Relaxed crystal structures

YAgBi22Al8O48 (P1), relaxed in r2SCANh:
{"group": "P1", "cell": {"a": 9.434, "b": 11.641, "c": 11.074, "alpha": 89.75, "beta": 87, "gamma": 90.55}, "sites": [["Ag", "1a", -0.0119, 0.0092, 0.0059], ["Bi", "1a", -0.0028, 0.0909, 0.5066], ["Bi", "1a", 0.4917, 0.5947, -0.0032], ["Bi", "1a", 0.4944, 0.5982, 0.4957], ["Bi", "1a", 0.9917, 0.887, 0.2656], ["Y", "1a", 0.9959, 0.8796, 0.7438], ["Bi", "1a", 0.4916, 0.3963, 0.2501], ["Bi", "1a", 0.4984, 0.3963, 0.7489], ["Bi", "1a", 0.1779, 0.3867, 0.0031], ["Bi", "1a", 0.1843, 0.3966, 0.5046], ["Bi", "1a", 0.6776, 0.8928, 0.0111], ["Bi", "1a", 0.6906, 0.9001, 0.5082], ["Bi", "1a", 0.7909, 0.6041, 0.2511], ["Bi", "1a", 0.7951, 0.6055, 0.7612], ["Bi", "1a", 0.2883, 0.1093, 0.2462], ["Bi", "1a", 0.2813, 0.1086, 0.7568], ["Bi", "1a", 0.7948, 0.3784, 0.0003], ["Bi", "1a", 0.7921, 0.3838, 0.4997], ["Bi", "1a", 0.2971, 0.8841, 0.0104], ["Bi", "1a", 0.3027, 0.8873, 0.5139], ["Bi", "1a", 0.1891, 0.5908, 0.246], ["Bi", "1a", 0.1947, 0.5903, 0.7542], ["Bi", "1a", 0.683, 0.0949, 0.256], ["Bi", "1a", 0.6874, 0.0951, 0.7606], ["Al", "1a", 0.0101, 0.3097, 0.2683], ["Al", "1a", 0.0085, 0.3098, 0.77], ["Al", "1a", 0.5057, 0.8053, 0.2792], ["Al", "1a", 0.5067, 0.8054, 0.7775], ["Al", "1a", 0.0147, 0.6896, 0.5285], ["Al", "1a", 0.0088, 0.6882, 0.0191], ["Al", "1a", 0.507, 0.1804, 0.5223], ["Al", "1a", 0.5148, 0.1813, 0.0225], ["O", "1a", -0.0006, 0.3076, 0.1121], ["O", "1a", 0.0022, 0.3025, 0.613], ["O", "1a", 0.4772, 0.7934, 0.1262], ["O", "1a", 0.4739, 0.7959, 0.6252], ["O", "1a", -0.0142, 0.7097, 0.3766], ["O", "1a", -0.0119, 0.7172, 0.8655], ["O", "1a", 0.4852, 0.1842, 0.3661], ["O", "1a", 0.5162, 0.189, 0.8655], ["O", "1a", 0.0685, 0.4459, 0.3225], ["O", "1a", 0.0633, 0.4472, 0.8249], ["O", "1a", 0.5672, 0.9411, 0.3282], ["O", "1a", 0.5695, 0.9412, 0.8292], ["O", "1a", 0.0729, 0.5516, 0.5714], ["O", "1a", 0.0712, 0.5513, 0.0654], ["O", "1a", 0.5717, 0.0471, 0.5795], ["O", "1a", 0.5602, 0.0447, 0.0812], ["O", "1a", 0.1437, 0.2215, 0.3258], ["O", "1a", 0.146, 0.2295, 0.8293], ["O", "1a", 0.6396, 0.713, 0.3308], ["O", "1a", 0.6397, 0.7145, 0.8326], ["O", "1a", 0.8665, 0.7279, 0.627], ["O", "1a", 0.8466, 0.7142, 0.1034], ["O", "1a", 0.3502, 0.2176, 0.6051], ["O", "1a", 0.3535, 0.2199, 0.1002], ["O", "1a", 0.849, 0.2768, 0.3501], ["O", "1a", 0.8425, 0.2785, 0.8444], ["O", "1a", 0.3542, 0.7687, 0.3735], ["O", "1a", 0.3555, 0.7667, 0.8703], ["O", "1a", 0.141, 0.7826, 0.5957], ["O", "1a", 0.1386, 0.7762, 0.0851], ["O", "1a", 0.6446, 0.2691, 0.5774], ["O", "1a", 0.6467, 0.2681, 0.0854], ["O", "1a", 0.1202, 0.0184, 0.1412], ["O", "1a", 0.1305, 0.0241, 0.6457], ["O", "1a", 0.6258, 0.521, 0.1492], ["O", "1a", 0.6327, 0.5242, 0.648], ["O", "1a", 0.838, -0.0032, 0.3805], ["O", "1a", 0.8468, -0.0194, 0.8813], ["O", "1a", 0.3492, 0.5078, 0.3693], ["O", "1a", 0.3516, 0.5038, 0.8675], ["O", "1a", 0.8292, -0.0109, 0.1306], ["O", "1a", 0.852, -0.0206, 0.6237], ["O", "1a", 0.3381, 0.4888, 0.1263], ["O", "1a", 0.341, 0.4915, 0.6253], ["O", "1a", 0.1239, 0.9655, 0.3988], ["O", "1a", 0.1397, 0.9635, 0.884], ["O", "1a", 0.6243, 0.4649, 0.3981], ["O", "1a", 0.624, 0.465, 0.8997]]}
